Relaxed structures from a DFT study of Ca on Ru's site in Ru (P63/mmc)

They can include metastable forms and reference structures, such as a clean host or a free molecule. Learned potentials proposed many of the starting structures, and made any amorphous part.

A periodic cell (CaRu215), relaxed in r2SCAN:
216
Lattice="12.1703 -7.0265 0 0 -14.0531 0 0 0 -17.0541" pbc="T T T"
Ru 8.116 -17.177 -15.988
Ru 10.776 -17.105 -15.988
Ru 4.056 -14.833 -15.988
Ru 6.764 -14.835 -15.988
Ru 9.471 -14.829 -15.988
Ca 0 -12.492 -15.988
Ru 2.787 -12.491 -15.988
Ru 5.411 -12.498 -15.988
Ru 8.114 -12.492 -15.988
Ru 10.818 -12.489 -15.988
Ru 4.055 -10.151 -15.988
Ru 6.759 -10.151 -15.988
Ru 1.394 -10.078 -15.988
Ru 9.459 -10.147 -15.988
Ru 10.777 -7.879 -15.988
Ru 0 -7.808 -15.988
Ru 2.7 -7.803 -15.988
Ru 5.407 -7.808 -15.988
Ru 8.114 -7.807 -15.988
Ru 1.353 -5.462 -15.988
Ru 4.057 -5.465 -15.988
Ru 6.76 -5.472 -15.988
Ru 9.383 -5.464 -15.988
Ru 0 -3.12 -15.988
Ru 2.711 -3.121 -15.988
Ru 5.411 -3.125 -15.988
Ru 1.393 -0.853 -15.988
Ru 9.483 -17.966 -13.861
Ru 5.411 -15.616 -13.856
Ru 8.114 -15.616 -13.853
Ru 6.77 -13.275 -13.855
Ru 9.464 -13.263 -13.855
Ru 2.688 -10.94 -13.861
Ru 5.408 -10.93 -13.853
Ru 8.107 -10.937 -13.855
Ru 10.819 -10.93 -13.853
Ru 4.057 -8.589 -13.853
Ru 6.759 -8.589 -13.856
Ru 0 -6.244 -13.856
Ru 2.707 -6.237 -13.855
Ru 5.4 -6.248 -13.855
Ru 1.351 -3.903 -13.853
Ru 4.064 -3.91 -13.855
Ru 6.762 -3.903 -13.853
Ru 0 -1.542 -13.861
Ru 10.814 -15.606 -13.842
Ru 1.395 -13.297 -13.767
Ru 4.066 -13.273 -13.842
Ru 0 -10.881 -13.767
Ru 1.357 -8.579 -13.842
Ru 9.461 -8.596 -13.842
Ru 10.776 -6.27 -13.767
Ru 8.104 -6.246 -13.842
Ru 2.71 -1.569 -13.842
Ru 8.115 -17.177 -11.726
Ru 10.804 -17.167 -11.701
Ru 4.06 -14.836 -11.719
Ru 6.761 -14.835 -11.723
Ru 9.463 -14.828 -11.72
Ru 0 -12.492 -11.727
Ru 2.72 -12.484 -11.701
Ru 5.415 -12.492 -11.72
Ru 8.114 -12.492 -11.722
Ru 10.819 -12.492 -11.723
Ru 4.055 -10.15 -11.726
Ru 9.462 -10.155 -11.72
Ru 1.366 -10.14 -11.701
Ru 6.761 -10.148 -11.723
Ru 0 -7.803 -11.719
Ru 2.708 -7.802 -11.72
Ru 5.41 -7.808 -11.723
Ru 8.11 -7.809 -11.719
Ru 10.817 -7.824 -11.701
Ru 1.351 -5.465 -11.723
Ru 4.057 -5.465 -11.722
Ru 6.755 -5.465 -11.72
Ru 9.451 -5.458 -11.701
Ru 0 -3.121 -11.726
Ru 2.708 -3.128 -11.72
Ru 5.409 -3.122 -11.723
Ru 1.353 -0.798 -11.701
Ru 9.464 -17.956 -9.593
Ru 5.411 -15.616 -9.591
Ru 8.113 -15.614 -9.592
Ru 10.816 -15.609 -9.586
Ru 1.354 -13.273 -9.59
Ru 4.063 -13.273 -9.586
Ru 6.763 -13.274 -9.591
Ru 9.466 -13.27 -9.591
Ru 0 -10.928 -9.59
Ru 2.706 -10.929 -9.593
Ru 5.409 -10.93 -9.592
Ru 8.111 -10.931 -9.591
Ru 10.818 -10.93 -9.592
Ru 1.354 -8.582 -9.586
Ru 4.057 -8.588 -9.592
Ru 6.759 -8.589 -9.591
Ru 9.462 -8.593 -9.586
Ru 0 -6.244 -9.591
Ru 2.704 -6.244 -9.591
Ru 5.408 -6.247 -9.591
Ru 8.108 -6.247 -9.586
Ru 10.816 -6.247 -9.59
Ru 1.352 -3.904 -9.592
Ru 4.059 -3.904 -9.591
Ru 6.761 -3.904 -9.592
Ru 0 -1.563 -9.593
Ru 2.708 -1.566 -9.586
Ru 8.114 -17.176 -7.461
Ru 10.817 -17.175 -7.461
Ru 4.059 -14.835 -7.461
Ru 6.762 -14.835 -7.461
Ru 9.465 -14.833 -7.461
Ru 0 -12.492 -7.461
Ru 2.706 -12.491 -7.461
Ru 5.41 -12.491 -7.461
Ru 8.114 -12.492 -7.461
Ru 10.819 -12.491 -7.461
Ru 9.465 -10.151 -7.461
Ru 1.354 -10.149 -7.461
Ru 4.057 -10.149 -7.461
Ru 6.76 -10.149 -7.461
Ru 0 -7.805 -7.461
Ru 2.706 -7.806 -7.461
Ru 5.408 -7.808 -7.461
Ru 8.111 -7.809 -7.461
Ru 10.818 -7.809 -7.461
Ru 1.352 -5.464 -7.461
Ru 4.057 -5.465 -7.461
Ru 6.76 -5.465 -7.461
Ru 9.465 -5.464 -7.461
Ru 0 -3.123 -7.461
Ru 2.705 -3.124 -7.461
Ru 5.41 -3.123 -7.461
Ru 1.352 -0.782 -7.461
Ru 9.464 -17.956 -5.329
Ru 5.411 -15.616 -5.332
Ru 8.113 -15.614 -5.33
Ru 10.816 -15.609 -5.336
Ru 1.354 -13.273 -5.332
Ru 4.063 -13.273 -5.336
Ru 6.763 -13.274 -5.332
Ru 9.466 -13.27 -5.332
Ru 0 -10.928 -5.332
Ru 2.706 -10.929 -5.329
Ru 5.409 -10.93 -5.33
Ru 8.111 -10.931 -5.332
Ru 10.818 -10.93 -5.33
Ru 1.354 -8.582 -5.336
Ru 4.057 -8.588 -5.33
Ru 6.759 -8.589 -5.332
Ru 9.462 -8.593 -5.336
Ru 0 -6.244 -5.332
Ru 2.704 -6.244 -5.332
Ru 5.408 -6.247 -5.332
Ru 8.108 -6.247 -5.336
Ru 10.816 -6.247 -5.332
Ru 1.352 -3.904 -5.33
Ru 4.059 -3.904 -5.332
Ru 6.761 -3.904 -5.33
Ru 0 -1.563 -5.329
Ru 2.708 -1.566 -5.336
Ru 8.115 -17.177 -3.196
Ru 10.804 -17.167 -3.221
Ru 4.06 -14.836 -3.203
Ru 6.761 -14.835 -3.199
Ru 9.463 -14.828 -3.202
Ru 0 -12.492 -3.196
Ru 2.72 -12.484 -3.221
Ru 5.415 -12.492 -3.202
Ru 8.114 -12.492 -3.2
Ru 10.819 -12.492 -3.199
Ru 4.055 -10.15 -3.196
Ru 9.462 -10.155 -3.202
Ru 1.366 -10.14 -3.221
Ru 6.761 -10.148 -3.199
Ru 0 -7.803 -3.203
Ru 2.708 -7.802 -3.202
Ru 5.41 -7.808 -3.199
Ru 8.11 -7.809 -3.203
Ru 10.817 -7.824 -3.221
Ru 1.351 -5.465 -3.199
Ru 4.057 -5.465 -3.2
Ru 6.755 -5.465 -3.202
Ru 9.451 -5.458 -3.221
Ru 0 -3.121 -3.196
Ru 2.708 -3.128 -3.202
Ru 5.409 -3.122 -3.199
Ru 1.353 -0.798 -3.221
Ru 1.395 -13.297 -1.155
Ru 0 -10.881 -1.155
Ru 10.776 -6.27 -1.155
Ru 9.483 -17.966 -1.061
Ru 5.411 -15.616 -1.067
Ru 8.114 -15.616 -1.07
Ru 10.814 -15.606 -1.08
Ru 4.066 -13.273 -1.08
Ru 6.77 -13.275 -1.067
Ru 9.464 -13.263 -1.067
Ru 2.688 -10.94 -1.061
Ru 5.408 -10.93 -1.07
Ru 8.107 -10.937 -1.067
Ru 10.819 -10.93 -1.07
Ru 1.357 -8.579 -1.08
Ru 4.057 -8.589 -1.07
Ru 6.759 -8.589 -1.067
Ru 9.461 -8.596 -1.08
Ru 0 -6.244 -1.067
Ru 2.707 -6.237 -1.067
Ru 5.4 -6.248 -1.067
Ru 8.104 -6.246 -1.08
Ru 1.351 -3.903 -1.07
Ru 4.064 -3.91 -1.067
Ru 6.762 -3.903 -1.07
Ru 2.71 -1.569 -1.08
Ru 0 -1.542 -1.061
